Relaxed structures: Si0.8125Ge0.1875/Si0.0625Ge0.90625Sn0.03125 on Si(001)

Each layer is strained to the substrate's lattice, and an alloy is one quasirandom cell.

A superlattice of the two layers (Ge53Si42Sn), relaxed in r2SCAN:
96
Lattice="7.682 0 0 0 7.682 0 0 0 33.9852" pbc="T T T"
Si 0.028 0.006 0.685
Si 3.813 0.003 0.687
Si 3.856 3.84 0.677
Si 7.668 3.838 0.675
Si 5.761 3.859 2.037
Ge 5.761 7.665 2.047
Si 1.921 0.003 2.073
Ge 1.922 3.838 2.07
Si 5.76 5.736 3.438
Si 1.923 1.898 3.462
Ge 5.759 1.95 3.461
Si 1.922 5.784 3.454
Si 0.024 1.921 4.832
Si 3.817 1.921 4.844
Si 3.848 5.76 4.808
Si 7.676 5.76 4.798
Si 0.003 3.849 6.169
Si 3.839 3.85 6.186
Si 3.847 7.672 6.185
Si 7.678 7.673 6.168
Si 5.77 3.842 7.542
Si 1.913 3.87 7.525
Si 1.913 7.653 7.526
Si 5.77 7.681 7.542
Ge 1.895 1.925 8.901
Si 5.787 1.917 8.901
Si 1.895 5.757 8.9
Si 5.786 5.765 8.9
Ge 3.869 1.921 10.315
Si 7.656 1.922 10.309
Si 0.002 5.761 10.282
Ge 3.838 5.76 10.283
Si 0.022 7.674 11.65
Si 7.656 3.85 11.655
Si 3.867 3.851 11.7
Si 3.817 7.672 11.694
Ge 5.77 7.647 13.042
Ge 1.911 3.842 13.058
Si 5.771 3.872 13.056
Si 1.91 7.68 13.055
Si 1.914 1.894 14.442
Ge 5.767 1.938 14.449
Si 1.913 5.786 14.445
Si 5.768 5.744 14.465
Si 0.026 1.913 15.822
Si 3.814 1.913 15.811
Si 0.006 5.767 15.813
Si 3.834 5.768 15.8
Ge 0.022 0 17.231
Ge 3.818 0.001 17.224
Ge 0.008 3.839 17.204
Ge 3.832 3.839 17.196
Si 1.921 0.007 18.653
Ge 5.76 0.002 18.672
Ge 1.921 3.834 18.662
Ge 5.76 3.839 18.658
Ge 1.919 1.891 20.101
Ge 5.762 1.924 20.129
Ge 1.922 5.791 20.058
Ge 5.76 5.758 20.122
Ge 0.032 5.765 21.539
Ge 3.809 5.765 21.542
Ge 0.006 1.917 21.587
Ge 3.833 1.917 21.577
Ge 0.028 3.866 23.021
Ge 3.812 3.859 23.014
Ge 0.023 7.657 23.025
Ge 3.817 7.664 23.018
Ge 5.757 3.933 24.425
Ge 5.757 7.591 24.423
Ge 1.924 3.845 24.523
Ge 1.924 7.678 24.521
Ge 1.922 1.92 25.985
Sn 5.765 1.916 25.971
Ge 1.946 5.762 25.995
Ge 5.731 5.767 25.985
Ge 0 5.766 27.431
Si 3.836 5.767 27.43
Ge 0.088 1.914 27.527
Ge 3.758 1.915 27.525
Ge 0.014 3.864 28.92
Ge 3.828 3.892 28.893
Ge 3.795 7.63 28.917
Ge 0.047 7.656 28.945
Ge 5.756 7.675 30.342
Ge 5.756 3.848 30.354
Ge 1.928 3.873 30.373
Si 1.928 7.653 30.383
Ge 1.928 1.901 31.773
Ge 5.754 1.914 31.8
Ge 1.922 5.785 31.824
Ge 5.762 5.769 31.817
Ge 0.007 1.917 33.251
Ge 3.834 1.917 33.265
Ge 0.003 5.767 33.277
Ge 3.839 5.767 33.278
